Relaxed point defects in TaAlO4 (C2/m)

Each is one defect in a periodic cell, named by the atoms that it adds and removes. Nearby atoms may have rearranged, and its site needn't be the most stable one. Unless it was free, the lattice is the bulk crystal's, which may come from another functional.

Al in place of one Ta atom (Al33O128Ta31, charge -2), loosely relaxed in r2SCAN:
192
Lattice="12.131 7.557 0.0129 -12.131 7.557 -0.0129 8.1942 0 12.3113" pbc="T T T"
O 1.671 3.784 0.163
O -4.412 5.674 0.16
O 7.711 5.665 0.175
O -10.416 7.557 0.156
O 1.672 7.558 0.158
O -4.412 9.441 0.16
O 7.711 9.45 0.175
O 1.672 11.333 0.163
Ta -1.808 3.772 1.643
Ta -7.879 5.668 1.634
Ta 4.26 5.67 1.641
Ta -1.81 7.557 1.644
Ta -7.879 9.448 1.634
Ta 4.26 9.445 1.641
Ta -1.808 11.343 1.643
Ta 10.377 7.557 1.744
O 3.766 3.784 1.833
O -2.319 5.67 1.825
O 9.812 5.655 1.822
O -8.346 7.558 1.815
O 3.757 7.557 1.833
O -2.319 9.444 1.825
O 9.812 9.459 1.822
O 3.766 11.331 1.833
Al 1.809 3.771 1.982
Al -4.262 5.665 1.976
Al 7.883 5.687 1.988
Al -10.315 7.558 1.995
Al 1.808 7.557 1.975
Al -4.262 9.45 1.976
Al 7.883 9.428 1.988
Al 1.809 11.344 1.982
O 2.188 1.896 2.175
O -3.901 3.782 2.197
O -0.013 3.783 2.226
O -6.083 5.665 2.245
O 2.175 5.665 2.197
O -3.901 7.557 2.199
O -0.015 7.557 2.232
O 8.227 7.557 2.232
O 12.164 7.558 2.205
O 2.175 9.449 2.197
O -6.083 9.45 2.245
O -3.901 11.333 2.197
O -0.013 11.331 2.226
O 2.188 13.219 2.177
O 6.051 5.671 2.251
O 6.051 9.444 2.251
O 4.097 1.891 3.912
O -1.955 3.775 3.891
O 1.916 3.76 3.943
O -4.149 5.67 3.949
O 4.109 5.666 3.91
O -1.955 7.557 3.9
O 1.921 7.557 3.944
O 10.247 7.557 3.86
O 14.091 7.558 3.932
O -4.149 9.445 3.949
O 4.109 9.449 3.91
O -1.955 11.34 3.891
O 1.916 11.355 3.943
O 4.097 13.224 3.912
O 7.99 5.661 3.964
O 7.99 9.453 3.964
Al 2.228 1.821 4.184
Al 8.359 3.779 4.179
Al 2.27 5.653 4.173
Al -3.779 7.557 4.175
Al 8.476 7.557 4.179
Al 2.27 9.462 4.173
Al 8.359 11.335 4.179
Al 2.228 13.294 4.183
O 0.304 1.846 4.296
O 6.398 3.777 4.331
O 0.337 5.654 4.321
O -5.736 7.557 4.318
O 6.402 7.557 4.333
O 0.337 9.461 4.321
O 6.398 11.337 4.331
O 0.304 13.269 4.296
Ta 5.882 1.891 4.517
Ta -0.154 3.686 4.504
Ta 5.91 5.68 4.512
Ta -0.153 7.557 4.508
Al 11.957 7.557 4.536
Ta 5.91 9.434 4.512
Ta -0.154 11.429 4.504
Ta 5.883 13.223 4.517
O 2.455 1.901 5.99
O 8.498 3.769 5.995
O 2.443 5.666 5.987
O -3.638 7.557 5.99
O 8.498 7.557 5.994
O 2.443 9.448 5.987
O 8.498 11.344 5.995
O 2.455 13.213 5.99
O 5.755 1.886 6.329
O -0.298 3.773 6.315
O 5.762 5.668 6.322
O -0.303 7.557 6.317
O 11.901 7.558 6.253
O 5.762 9.448 6.322
O -0.299 11.342 6.315
O 5.755 13.229 6.329
Ta 2.284 1.88 7.783
Ta 8.355 3.779 7.798
Ta 2.29 5.664 7.788
Ta -3.784 7.557 7.797
Ta 8.362 7.557 7.79
Ta 2.29 9.45 7.788
Ta 8.355 11.336 7.798
Ta 2.284 13.234 7.783
O 7.853 1.89 7.998
O 1.797 3.782 7.988
O 7.856 5.668 7.99
O 1.791 7.557 7.984
Al 11.947 7.557 7.959
O 13.965 7.557 8.028
O 7.856 9.447 7.99
O 1.797 11.333 7.988
O 7.853 13.225 7.998
Al 5.897 1.885 8.142
Al -0.158 3.771 8.114
Al 5.905 5.669 8.13
Al -0.162 7.557 8.121
Al 5.905 9.446 8.13
Al -0.158 11.344 8.114
Al 5.897 13.229 8.142
O 4.078 1.898 8.409
O 6.271 3.779 8.363
O 10.146 3.777 8.401
O 0.209 5.668 8.354
O 4.082 5.67 8.4
O 12.347 5.665 8.369
O -5.86 7.557 8.365
O -1.987 7.557 8.393
O 6.271 7.557 8.36
O 10.146 7.557 8.398
O 0.209 9.446 8.354
O 4.082 9.444 8.4
O 12.347 9.449 8.369
O 6.271 11.336 8.363
O 10.146 11.338 8.401
O 4.078 13.217 8.409
O 6.02 1.892 10.115
O 8.211 3.777 10.067
O 12.084 3.781 10.109
O 2.146 5.672 10.062
O 6.021 5.669 10.104
O 14.274 5.662 10.085
O -3.919 7.557 10.07
O -0.041 7.557 10.098
O 8.213 7.557 10.062
O 12.075 7.557 10.116
O 2.146 9.443 10.062
O 6.021 9.445 10.104
O 14.274 9.452 10.084
O 8.211 11.337 10.067
O 12.084 11.333 10.109
O 6.02 13.222 10.115
Al 6.388 3.778 10.34
Al 0.322 5.664 10.325
Al 12.45 5.687 10.324
Al 6.394 7.557 10.334
Al 12.45 9.427 10.324
Al 0.322 9.451 10.325
Al 6.388 11.337 10.34
Al 18.522 7.557 10.403
O 4.435 3.781 10.48
O -1.628 5.668 10.463
O 10.495 5.664 10.469
O 4.438 7.557 10.476
O 16.561 7.557 10.494
O -1.628 9.446 10.464
O 10.495 9.45 10.469
O 4.435 11.333 10.48
Ta 10.008 3.778 10.672
Ta 3.936 5.667 10.668
Ta 16.062 5.67 10.686
Ta -2.122 7.557 10.672
Ta 10.018 7.557 10.66
Ta 3.935 9.447 10.668
Ta 16.062 9.444 10.686
Ta 10.008 11.336 10.672
O 6.531 3.796 12.143
O 0.468 5.66 12.135
O 12.587 5.67 12.145
O 6.528 7.557 12.144
O 12.587 9.443 12.145
O 0.468 9.454 12.135
O 6.532 11.318 12.143
O 18.647 7.557 12.199
